Relaxed structures from a DFT study of C on Si's site next to interstitial Cu in SiO2 (P3221)

They can include metastable forms, forms that only their symmetry keeps from distorting, and reference structures, such as a clean host or a free molecule. Many lattices were held, and may come from another functional. Learned potentials proposed many of the starting structures, and made any amorphous part.

A supercell with the defect (1 C, 1 Cu, 48 O and 23 Si atoms, charge +1), relaxed in r2SCAN:
73
Lattice="0 -8.5203 -5.416 0 8.5203 -5.416 9.8384 0 -5.416" pbc="T T T"
O 8.13 0.675 -13.883
O 6.26 -1.06 -13.266
O 8.719 3.147 -13.3
Si 7.309 0.016 -12.658
Si 9.676 4.265 -12.638
O 9.022 -3.264 -12.15
O 8.722 5.385 -11.975
O 6.526 1.127 -11.8
O 8.343 -0.763 -11.695
O 5.802 3.64 -11.47
O 3.138 -0.617 -11.407
Si 8.819 -2.104 -10.964
Si 3.675 -2 -10.764
Si 8.63 6.452 -10.768
Si 6.294 2.301 -10.716
O 2.719 2.523 -10.292
O 7.594 -5.951 -10.243
O 5.177 -1.812 -10.206
O 7.669 -2.629 -9.949
O 7.664 2.639 -9.902
O 2.721 -2.518 -9.564
O 5.174 1.815 -9.649
O 7.598 5.956 -9.615
Si 8.627 -6.443 -9.089
Si 6.296 -2.295 -9.137
Si 3.672 2.005 -9.091
Si 6.156 6.336 -9
Si 1.264 -2.329 -8.907
Si 8.814 2.115 -8.889
O 5.804 -3.636 -8.385
O 3.136 0.623 -8.446
O 5.588 4.958 -8.295
O 0.855 -3.785 -8.242
O 8.338 0.773 -8.16
O 6.525 -1.122 -8.052
O 3.909 -5.392 -7.857
O 3.659 3.146 -7.93
O 1.305 -1.184 -7.776
O 9.021 3.272 -7.702
C 0.097 -4.258 -7.221
Si 4.864 -4.256 -7.22
Si 2.268 -0.004 -7.226
Si 7.307 -0.009 -7.196
Si 4.551 4.264 -7.221
Cu 7.276 4.28 -7.2
O 1.302 -7.333 -6.662
O 3.913 -3.117 -6.583
O 1.36 1.15 -6.562
O 6.253 1.063 -6.588
O 3.661 5.381 -6.512
O 0.858 -4.73 -6.202
O 3.244 -0.616 -6.094
O 5.587 3.567 -6.147
O 0.783 3.656 -6.061
O 8.13 -0.666 -5.971
Si 1.262 -6.185 -5.534
Si 3.766 -1.991 -5.438
Si 6.152 2.189 -5.439
Si 1.333 2.288 -5.42
O 0.356 -1.812 -4.799
O 5.204 -1.695 -4.772
O 2.793 2.524 -4.773
O 0.23 6.617 -4.647
O 0.227 -6.608 -4.379
O 2.797 -2.516 -4.25
O 5.2 1.704 -4.25
O 0.35 1.822 -4.225
Si 1.338 -2.281 -3.605
Si 3.762 2.001 -3.584
O 0.784 -3.65 -2.966
O 3.243 0.625 -2.927
O 1.364 -1.145 -2.46
Si 2.27 0.009 -1.795

A supercell with the defect (1 C, 1 Cu, 48 O and 23 Si atoms, charge +1), relaxed in HSE06:
73
Lattice="0 -8.5203 -5.416 0 8.5203 -5.416 9.8384 0 -5.416" pbc="T T T"
O 8.127 0.689 -13.876
O 6.263 -1.044 -13.267
O 8.719 3.158 -13.316
Si 7.319 0.017 -12.656
Si 9.672 4.264 -12.637
O 9.044 -3.276 -12.138
O 8.718 5.367 -11.956
O 6.548 1.113 -11.775
O 8.358 -0.778 -11.719
O 5.822 3.623 -11.482
O 3.148 -0.628 -11.416
Si 8.821 -2.109 -10.971
Si 3.672 -2.006 -10.761
Si 8.619 6.442 -10.761
Si 6.296 2.292 -10.71
O 2.702 2.52 -10.282
O 7.573 -5.956 -10.237
O 5.164 -1.813 -10.191
O 7.654 -2.627 -9.98
O 7.648 2.634 -9.873
O 5.159 1.817 -9.664
O 2.706 -2.512 -9.572
O 7.573 5.963 -9.619
Si 8.617 -6.436 -9.094
Si 6.301 -2.287 -9.144
Si 3.667 2.012 -9.094
Si 6.142 6.351 -8.994
Si 1.257 -2.324 -8.904
Si 8.818 2.12 -8.885
O 5.827 -3.617 -8.372
O 3.142 0.635 -8.439
O 5.584 4.981 -8.279
O 0.868 -3.771 -8.224
O 6.553 -1.106 -8.081
O 8.361 0.787 -8.135
O 3.939 -5.382 -7.872
O 3.666 3.159 -7.945
O 1.307 -1.168 -7.79
O 9.041 3.287 -7.719
C 0.102 -4.258 -7.221
Si 4.889 -4.257 -7.22
Si 2.275 -0.003 -7.23
Si 7.323 -0.01 -7.199
Si 4.555 4.263 -7.221
Cu 7.28 4.278 -7.202
O 1.308 -7.348 -6.649
O 3.939 -3.129 -6.57
O 6.265 1.05 -6.588
O 1.377 1.143 -6.554
O 3.668 5.367 -6.493
O 0.861 -4.746 -6.214
O 5.586 3.545 -6.163
O 3.247 -0.634 -6.112
O 0.78 3.641 -6.075
O 8.131 -0.683 -5.979
Si 1.254 -6.192 -5.535
Si 3.76 -2 -5.44
Si 6.142 2.174 -5.446
Si 1.33 2.283 -5.42
O 0.337 -1.803 -4.782
O 5.179 -1.683 -4.752
O 2.774 2.53 -4.754
O 0.209 6.608 -4.63
O 0.207 -6.606 -4.393
O 2.775 -2.525 -4.271
O 5.178 1.69 -4.274
O 0.333 1.816 -4.244
Si 1.331 -2.275 -3.605
Si 3.76 2.008 -3.585
O 0.776 -3.632 -2.954
O 3.248 0.642 -2.911
O 1.381 -1.138 -2.469
Si 2.279 0.009 -1.792

A supercell with the defect (1 C, 1 Cu, 48 O and 23 Si atoms, charge +1), relaxed in PBEsol:
73
Lattice="0 -8.5203 -5.416 0 8.5203 -5.416 9.8384 0 -5.416" pbc="T T T"
O 8.132 0.648 -13.898
O 6.238 -1.073 -13.257
O 8.709 3.126 -13.272
Si 7.295 0.013 -12.66
Si 9.672 4.266 -12.637
O 9.002 -3.257 -12.166
O 8.712 5.407 -12.002
O 6.498 1.145 -11.829
O 8.329 -0.746 -11.67
O 5.784 3.667 -11.45
O 3.135 -0.597 -11.391
Si 8.817 -2.103 -10.959
Si 3.68 -1.993 -10.763
Si 8.642 6.465 -10.774
Si 6.29 2.31 -10.722
O 7.623 -5.943 -10.251
O 2.74 2.542 -10.306
O 5.195 -1.797 -10.221
O 7.686 -2.644 -9.922
O 7.68 2.652 -9.93
O 5.191 1.802 -9.633
O 7.625 5.95 -9.606
O 2.742 -2.534 -9.549
Si 8.639 -6.455 -9.081
Si 6.294 -2.304 -9.132
Si 3.676 2 -9.091
Si 6.167 6.326 -9.007
Si 1.269 -2.336 -8.906
Si 8.814 2.115 -8.895
O 3.131 0.604 -8.464
O 5.788 -3.662 -8.404
O 5.6 4.93 -8.318
O 0.843 -3.799 -8.249
O 8.33 0.757 -8.184
O 6.503 -1.139 -8.025
O 3.65 3.131 -7.908
O 3.879 -5.409 -7.834
O 1.29 -1.194 -7.759
O 9 3.267 -7.689
C 0.082 -4.258 -7.221
Si 4.841 -4.256 -7.22
Si 2.259 0 -7.225
Si 7.297 -0.006 -7.195
Si 4.554 4.264 -7.221
Cu 7.267 4.284 -7.199
O 1.29 -7.322 -6.678
O 3.882 -3.099 -6.608
O 6.236 1.077 -6.599
O 1.338 1.168 -6.583
O 3.653 5.396 -6.53
O 0.843 -4.716 -6.192
O 3.239 -0.588 -6.072
O 5.602 3.596 -6.126
O 8.134 -0.637 -5.955
O 0.784 3.686 -6.038
Si 1.267 -6.179 -5.533
Si 3.767 -1.982 -5.439
Si 6.165 2.199 -5.433
Si 1.338 2.298 -5.42
O 0.376 -1.806 -4.817
O 5.229 -1.695 -4.799
O 2.817 2.529 -4.794
O 0.258 6.63 -4.67
O 0.256 -6.622 -4.353
O 2.82 -2.522 -4.23
O 5.226 1.704 -4.226
O 0.372 1.818 -4.207
Si 1.342 -2.289 -3.604
Si 3.765 1.992 -3.584
O 0.785 -3.677 -2.989
O 3.241 0.598 -2.948
O 1.343 -1.161 -2.44
Si 2.262 0.007 -1.796

A supercell with the defect (1 C, 1 Cu, 48 O and 23 Si atoms, charge +1), relaxed in RPBE:
73
Lattice="0 -8.5203 -5.416 0 8.5203 -5.416 9.8384 0 -5.416" pbc="T T T"
O 8.138 0.622 -13.901
O 8.686 3.112 -13.255
O 6.218 -1.082 -13.242
Si 7.283 0.012 -12.654
Si 9.654 4.265 -12.637
O 9.03 -3.233 -12.175
O 8.687 5.419 -12.018
O 6.473 1.161 -11.849
O 8.312 -0.726 -11.633
O 3.163 -0.567 -11.382
O 5.774 3.69 -11.434
Si 8.83 -2.091 -10.945
Si 3.696 -1.979 -10.768
Si 8.64 6.477 -10.78
Si 6.298 2.323 -10.723
O 7.627 -5.95 -10.257
O 2.767 2.531 -10.314
O 5.226 -1.795 -10.248
O 7.708 2.672 -9.955
O 7.714 -2.66 -9.895
O 0.271 1.895 -9.75
O 5.224 1.8 -9.607
O 7.628 5.957 -9.6
O 2.768 -2.522 -9.54
Si 8.64 -6.468 -9.076
Si 6.3 -2.316 -9.13
Si 3.694 1.986 -9.085
Si 6.156 6.328 -9.013
Si 1.28 -2.331 -8.917
Si 8.826 2.104 -8.908
O 3.158 0.574 -8.473
O 5.777 -3.684 -8.42
O 0.872 -3.813 -8.267
O 5.563 4.923 -8.345
O 8.31 0.737 -8.222
O 6.472 -1.154 -8.005
O 3.628 3.116 -7.895
O 3.86 -5.424 -7.819
O 1.274 -1.188 -7.764
O 9.027 3.243 -7.677
C 0.111 -4.258 -7.221
Si 4.826 -4.256 -7.22
Si 2.255 0.004 -7.233
Si 7.282 -0.004 -7.202
Si 4.532 4.264 -7.221
Cu 7.266 4.286 -7.195
O 1.275 -7.327 -6.674
O 3.862 -3.087 -6.621
O 6.216 1.088 -6.614
O 1.331 1.194 -6.623
O 3.629 5.411 -6.543
O 0.876 -4.7 -6.177
O 3.22 -0.571 -6.053
O 5.565 3.604 -6.097
O 8.138 -0.612 -5.955
O 0.77 3.706 -6.021
Si 1.28 -6.181 -5.523
Si 3.76 -1.974 -5.438
Si 6.155 2.198 -5.427
Si 1.34 2.304 -5.432
O 0.391 -1.768 -4.805
O 5.235 -1.674 -4.816
O 2.826 2.539 -4.808
O 0.272 6.635 -4.691
O 2.829 -2.531 -4.214
O 5.233 1.683 -4.207
O 0.386 1.781 -4.219
Si 1.343 -2.295 -3.591
Si 3.759 1.983 -3.585
O 0.769 -3.696 -3.005
O 3.221 0.579 -2.969
O 1.334 -1.188 -2.397
Si 2.258 0.002 -1.788
